Relaxed structures: P21/m Nb2Se3(10-1) on Fm-3m Cu(100)

3 cells of Nb2Se3(10-1) on 16 of Cu(100), with [010] along [011]; the film is strained by +1.3% and −2.5% in the plane and +0.7% along its normal. The learned potential PET-MAD placed the film on the substrate, for up to three pairs of terminations. DFT then relaxed up to 6 Å on each side of the interface, with the rest of the substrate held and the rest of the film rigid, and the same atoms of each slab alone.

The interface (112 Cu, 24 Nb and 36 Se atoms), relaxed in r2SCAN+rVV10:
172
Lattice="10.0957 0 0 0 10.0957 0 0 0 35.84" pbc="T T F"
Cu 0 2.523 6.884
Cu 2.524 2.523 6.884
Cu 5.048 2.523 6.884
Cu 7.572 2.523 6.884
Cu 0 5.047 6.884
Cu 2.524 5.047 6.884
Cu 5.048 5.047 6.884
Cu 7.572 5.047 6.884
Cu 0 7.571 6.884
Cu 2.524 7.571 6.884
Cu 5.048 7.571 6.884
Cu 7.572 7.571 6.884
Cu 0 10.095 6.884
Cu 2.524 10.095 6.884
Cu 5.048 10.095 6.884
Cu 7.572 10.095 6.884
Cu 1.261 1.261 8.602
Cu 3.785 1.261 8.602
Cu 6.309 1.261 8.602
Cu 8.833 1.261 8.602
Cu 1.261 3.784 8.602
Cu 3.785 3.784 8.602
Cu 6.309 3.784 8.602
Cu 8.833 3.784 8.602
Cu 1.261 6.308 8.602
Cu 3.785 6.308 8.602
Cu 6.309 6.308 8.602
Cu 8.833 6.308 8.602
Cu 1.261 8.832 8.602
Cu 3.785 8.832 8.602
Cu 6.309 8.832 8.602
Cu 8.833 8.832 8.602
Cu 0.001 0.001 10.38
Cu 2.525 0.001 10.38
Cu 5.048 0.001 10.38
Cu 7.572 0.001 10.38
Cu 0.001 2.525 10.38
Cu 2.525 2.525 10.38
Cu 5.048 2.525 10.38
Cu 7.572 2.525 10.38
Cu 0.001 5.049 10.38
Cu 2.525 5.049 10.38
Cu 5.048 5.049 10.38
Cu 7.572 5.049 10.38
Cu 0.001 7.573 10.38
Cu 2.525 7.573 10.38
Cu 5.048 7.573 10.38
Cu 7.572 7.573 10.38
Cu 1.262 1.262 12.134
Cu 3.786 1.262 12.134
Cu 6.31 1.262 12.134
Cu 8.834 1.262 12.134
Cu 1.262 3.786 12.134
Cu 3.786 3.786 12.134
Cu 6.31 3.786 12.134
Cu 8.834 3.786 12.134
Cu 1.262 6.31 12.134
Cu 3.786 6.31 12.134
Cu 6.31 6.31 12.134
Cu 8.834 6.31 12.134
Cu 1.262 8.834 12.134
Cu 3.786 8.834 12.134
Cu 6.31 8.834 12.134
Cu 8.834 8.834 12.134
Cu 2.518 0 13.903
Cu 5.056 0.001 13.903
Cu 2.514 2.514 13.905
Cu 5.06 2.515 13.905
Cu 7.582 2.524 13.91
Cu 10.086 2.523 13.909
Cu 2.518 5.053 13.883
Cu 5.056 5.053 13.883
Cu 7.579 5.067 13.886
Cu 10.089 5.066 13.886
Cu 0.008 7.596 13.915
Cu 2.529 7.584 13.899
Cu 5.044 7.585 13.9
Cu 7.567 7.596 13.915
Cu 7.577 10.094 13.912
Cu 10.092 10.094 13.911
Cu 3.788 3.794 15.633
Cu 1.246 1.242 15.703
Cu 3.788 1.233 15.689
Cu 6.329 1.244 15.705
Cu 8.834 1.252 15.717
Cu 1.242 3.812 15.657
Cu 6.332 3.815 15.66
Cu 8.833 3.833 15.677
Cu 1.274 6.332 15.672
Cu 3.787 6.312 15.665
Cu 6.301 6.335 15.671
Cu 8.836 6.358 15.678
Cu 3.788 8.845 15.691
Cu 1.27 8.85 15.726
Cu 6.307 8.852 15.728
Cu 8.837 8.859 15.748
Cu 2.519 2.519 17.336
Cu 5.055 2.522 17.339
Cu -0.001 2.55 17.41
Cu 7.576 2.553 17.419
Cu 2.536 5.031 17.42
Cu 5.037 5.037 17.421
Cu 0.017 5.11 17.412
Cu 7.559 5.115 17.41
Cu 2.523 7.592 17.45
Cu 0.003 0.005 17.541
Cu 7.574 0.006 17.541
Cu 0.004 7.635 17.501
Cu 5.058 7.595 17.451
Cu 7.575 7.639 17.503
Cu 2.526 10.076 17.526
Cu 5.052 10.078 17.526
Se 5.483 3.248 19.549
Se 8.871 3.278 19.482
Se 3.822 6.499 19.471
Se 2.158 3.244 19.554
Se 0.433 6.442 19.587
Se 7.207 6.438 19.59
Se 3.821 0.263 19.823
Se 0.447 0.306 19.937
Se 7.195 0.309 19.942
Nb 2.098 8.469 20.235
Nb 5.547 8.468 20.235
Nb 8.866 8.465 20.266
Nb 2.108 5.164 21.226
Nb 5.537 5.164 21.227
Nb 8.867 5.157 21.241
Nb 0.44 2.643 21.378
Nb 3.823 2.63 21.397
Nb 7.202 2.644 21.376
Nb 3.823 9.438 22.321
Nb 0.444 9.432 22.382
Nb 7.199 9.432 22.385
Se 2.143 7.532 22.633
Se 5.501 7.531 22.634
Se 8.87 7.518 22.661
Se 0.462 4.546 23.047
Se 7.181 4.545 23.05
Se 3.821 4.562 23.017
Se 2.135 1.338 23.1
Se 5.509 1.339 23.101
Se 8.869 1.348 23.121
Se 0.458 9.267 25.406
Se 3.823 9.267 25.406
Se 7.188 9.267 25.406
Se 2.136 6.122 25.557
Se 5.502 6.122 25.557
Se 8.867 6.122 25.557
Se 0.457 3.139 25.787
Se 3.823 3.139 25.787
Se 7.188 3.139 25.787
Nb 2.141 1.206 26.053
Nb 5.506 1.206 26.053
Nb 8.871 1.206 26.053
Nb 2.138 8.01 27.23
Nb 5.503 8.01 27.23
Nb 8.868 8.01 27.23
Nb 0.452 5.566 27.381
Nb 3.817 5.566 27.381
Nb 7.183 5.566 27.381
Nb 0.452 2.248 28.116
Nb 3.817 2.248 28.116
Nb 7.182 2.248 28.116
Se 2.136 0.373 28.56
Se 5.501 0.373 28.56
Se 8.867 0.373 28.56
Se 2.14 4.137 28.954
Se 5.505 4.137 28.954
Se 8.871 4.137 28.954
Se 0.455 7.441 29.098
Se 3.82 7.441 29.098
Se 7.186 7.441 29.098

The strained slab of P21/m Nb2Se3(10-1) alone (24 Nb and 36 Se atoms), relaxed in r2SCAN+rVV10:
60
Lattice="10.0957 0 0 0 10.0957 0 0 0 23.04" pbc="T T F"
Se 2.15 3.317 6.699
Se 5.515 3.317 6.699
Se 8.88 3.317 6.699
Se 0.467 6.562 6.774
Se 3.832 6.562 6.774
Se 7.198 6.562 6.774
Se 0.467 0.236 7.218
Se 3.833 0.236 7.218
Se 7.198 0.236 7.218
Nb 2.15 8.429 7.653
Nb 5.515 8.429 7.653
Nb 8.88 8.429 7.653
Nb 2.149 5.204 8.408
Nb 5.514 5.204 8.408
Nb 8.88 5.204 8.408
Nb 0.467 2.671 8.563
Nb 3.832 2.671 8.563
Nb 7.197 2.671 8.563
Nb 0.466 9.496 9.718
Nb 3.832 9.496 9.718
Nb 7.197 9.496 9.718
Se 2.149 7.558 10.015
Se 5.514 7.558 10.015
Se 8.88 7.558 10.015
Se 0.467 4.588 10.222
Se 3.832 4.588 10.222
Se 7.197 4.588 10.222
Se 2.15 1.421 10.351
Se 5.515 1.421 10.351
Se 8.88 1.421 10.351
Se 0.467 9.34 12.665
Se 3.832 9.34 12.665
Se 7.197 9.34 12.665
Se 2.146 6.195 12.816
Se 5.511 6.195 12.816
Se 8.876 6.195 12.816
Se 0.467 3.212 13.046
Se 3.832 3.212 13.046
Se 7.197 3.212 13.046
Nb 2.15 1.279 13.312
Nb 5.515 1.279 13.312
Nb 8.88 1.279 13.312
Nb 2.147 8.083 14.489
Nb 5.513 8.083 14.489
Nb 8.878 8.083 14.489
Nb 0.462 5.64 14.64
Nb 3.827 5.64 14.64
Nb 7.192 5.64 14.64
Nb 0.461 2.321 15.375
Nb 3.826 2.321 15.375
Nb 7.192 2.321 15.375
Se 2.145 0.446 15.819
Se 5.511 0.446 15.819
Se 8.876 0.446 15.819
Se 2.149 4.21 16.213
Se 5.515 4.21 16.213
Se 8.88 4.21 16.213
Se 0.464 7.514 16.357
Se 3.83 7.514 16.357
Se 7.195 7.514 16.357
